Relaxed structures: Fm-3m TiC(100) on Fm-3m TaN(100)

5 cells of TiC(100) on 5 of TaN(100), with [03-1] along [01-3]; the film is strained by +1.5% and +1.5% in the plane and −0.5% along its normal. The learned potential PET-MAD placed the film on the substrate, for up to three pairs of terminations. DFT then relaxed up to 6 Å on each side of the interface, with the rest of the substrate held and the rest of the film rigid, and the same atoms of each slab alone.

The interface (30 C, 30 N, 30 Ta and 30 Ti atoms), relaxed in r2SCAN+rVV10:
120
Lattice="3.1032 6.2063 0 -6.2063 3.1032 0 0 0 38.4" pbc="T T F"
N -3.381 3.003 6.894
N -0.277 3.003 6.894
N -3.381 6.106 6.894
N -0.277 6.106 6.894
N 2.826 6.106 6.894
Ta -1.831 1.448 7.255
Ta -4.934 4.551 7.255
Ta -1.831 4.551 7.255
Ta 1.272 4.551 7.255
Ta -1.831 7.654 7.255
Ta -3.341 3.025 9.181
Ta -0.238 3.025 9.181
Ta -3.341 6.128 9.181
Ta -0.238 6.128 9.181
Ta 2.865 6.128 9.181
N -1.789 1.476 9.432
N -4.892 4.58 9.432
N -1.789 4.58 9.432
N 1.314 4.58 9.432
N -1.789 7.683 9.432
N -3.404 3.011 11.435
N -0.301 3.011 11.435
N -3.404 6.114 11.435
N -0.301 6.114 11.435
N 2.802 6.114 11.435
Ta -1.844 1.462 11.646
Ta -4.947 4.565 11.646
Ta -1.844 4.565 11.646
Ta 1.259 4.565 11.646
Ta -1.844 7.668 11.646
Ta -0.201 2.871 13.667
Ta -3.306 3.14 13.651
Ta -3.191 6.15 13.677
Ta -0.377 6.125 13.667
Ta 2.867 6.291 13.655
N -1.956 1.455 13.822
N 1.333 4.595 13.828
N -1.789 7.874 13.809
N -1.674 4.45 13.855
N -4.749 4.638 13.926
Ta -1.655 1.542 15.94
N -3.325 3.046 15.895
N -0.292 3.192 15.875
N 2.884 6.031 15.949
N -3.439 6.051 15.895
N -0.127 6.132 15.928
Ta -1.774 7.512 15.898
Ta -1.818 4.752 15.985
Ta 1.364 4.534 16.082
Ta -5.073 4.57 16.09
N -1.856 1.428 17.977
N -1.804 4.555 18.011
N -1.748 7.702 17.97
Ta -0.078 2.875 18.147
N -4.743 4.417 18.194
N 1.154 4.699 18.238
Ta 2.88 6.073 18.219
Ta -3.483 6.229 18.173
Ta -3.233 3.008 18.611
Ta -0.356 6.124 18.622
C 1.297 2.965 20.512
C -3.033 3.523 20.613
C -0.571 5.513 20.619
C -1.143 1.074 20.692
C -2.471 7.951 20.683
Ti -5.265 3.909 20.803
Ti 1.645 5.119 20.796
Ti -0.884 3.248 20.86
Ti -2.714 5.778 20.86
Ti -0.252 7.621 20.974
Ti -1.167 1.087 22.948
Ti 1.3 2.963 22.95
C -0.859 3.273 22.875
C -5.214 3.9 22.877
C 1.604 5.127 22.875
Ti -0.547 5.438 22.946
C -2.748 5.756 22.877
C -0.252 7.621 22.946
Ti -2.445 7.942 22.947
Ti -3.061 3.593 22.95
C -1.179 1.099 25.041
C 1.299 2.964 25.03
C -3.04 3.587 25.039
C -0.568 5.443 25.038
C -2.429 7.93 25.04
Ti -0.875 3.274 25.076
Ti -5.221 3.894 25.067
Ti 1.611 5.134 25.067
Ti -2.732 5.756 25.075
Ti -0.253 7.617 25.085
Ti -1.184 1.102 27.2
Ti 1.298 2.964 27.2
C -0.872 3.272 27.206
Ti -3.046 3.584 27.2
C -5.216 3.893 27.206
C 1.61 5.134 27.206
Ti -0.564 5.446 27.2
C -2.734 5.755 27.206
C -0.251 7.617 27.206
Ti -2.425 7.929 27.2
C -1.184 1.1 29.346
C 1.298 2.962 29.346
Ti -0.874 3.273 29.333
C -3.046 3.582 29.346
Ti -5.218 3.894 29.333
Ti 1.609 5.135 29.333
C -0.564 5.444 29.346
Ti -2.736 5.756 29.333
Ti -0.253 7.618 29.333
C -2.426 7.927 29.346
Ti -1.184 1.099 31.407
Ti 1.299 2.961 31.407
Ti -3.045 3.582 31.407
Ti -0.563 5.444 31.407
Ti -2.425 7.926 31.407
C -0.873 3.273 31.502
C -5.218 3.893 31.502
C 1.609 5.135 31.502
C -2.735 5.755 31.502
C -0.253 7.617 31.502

The strained slab of Fm-3m TiC(100) alone (30 C and 30 Ti atoms), relaxed in r2SCAN+rVV10:
60
Lattice="3.1032 6.2063 0 -6.2063 3.1032 0 0 0 24" pbc="T T F"
C -1.264 0.803 6.628
C 1.218 2.665 6.628
C -3.126 3.286 6.628
C -0.644 5.148 6.628
C -2.505 7.63 6.628
Ti -0.954 2.976 6.713
Ti -5.298 3.596 6.713
Ti 1.529 4.838 6.713
Ti -2.815 5.458 6.713
Ti -0.333 7.32 6.713
Ti -1.264 0.804 8.79
Ti 1.218 2.666 8.79
C -0.953 2.976 8.773
Ti -3.126 3.286 8.79
C -5.298 3.596 8.773
C 1.529 4.838 8.773
Ti -0.643 5.148 8.79
C -2.815 5.458 8.773
C -0.333 7.32 8.773
Ti -2.505 7.631 8.79
C -1.264 0.803 10.917
C 1.219 2.665 10.917
Ti -0.953 2.976 10.929
C -3.126 3.286 10.917
Ti -5.298 3.596 10.929
Ti 1.529 4.838 10.929
C -0.643 5.148 10.917
Ti -2.815 5.458 10.929
Ti -0.333 7.32 10.929
C -2.505 7.63 10.917
Ti -1.264 0.805 13.072
Ti 1.218 2.666 13.072
C -0.952 2.975 13.079
Ti -3.126 3.287 13.072
C -5.296 3.595 13.079
C 1.53 4.837 13.079
Ti -0.643 5.149 13.072
C -2.814 5.457 13.079
C -0.331 7.319 13.079
Ti -2.505 7.631 13.072
C -1.264 0.802 15.219
C 1.218 2.664 15.219
Ti -0.954 2.976 15.206
C -3.126 3.285 15.219
Ti -5.298 3.597 15.206
Ti 1.529 4.838 15.206
C -0.644 5.147 15.219
Ti -2.816 5.459 15.206
Ti -0.333 7.321 15.206
C -2.506 7.629 15.219
Ti -1.264 0.802 17.28
Ti 1.219 2.664 17.28
Ti -3.125 3.285 17.28
Ti -0.643 5.147 17.28
Ti -2.505 7.629 17.28
C -0.953 2.975 17.374
C -5.298 3.596 17.374
C 1.529 4.837 17.374
C -2.815 5.458 17.374
C -0.333 7.32 17.374
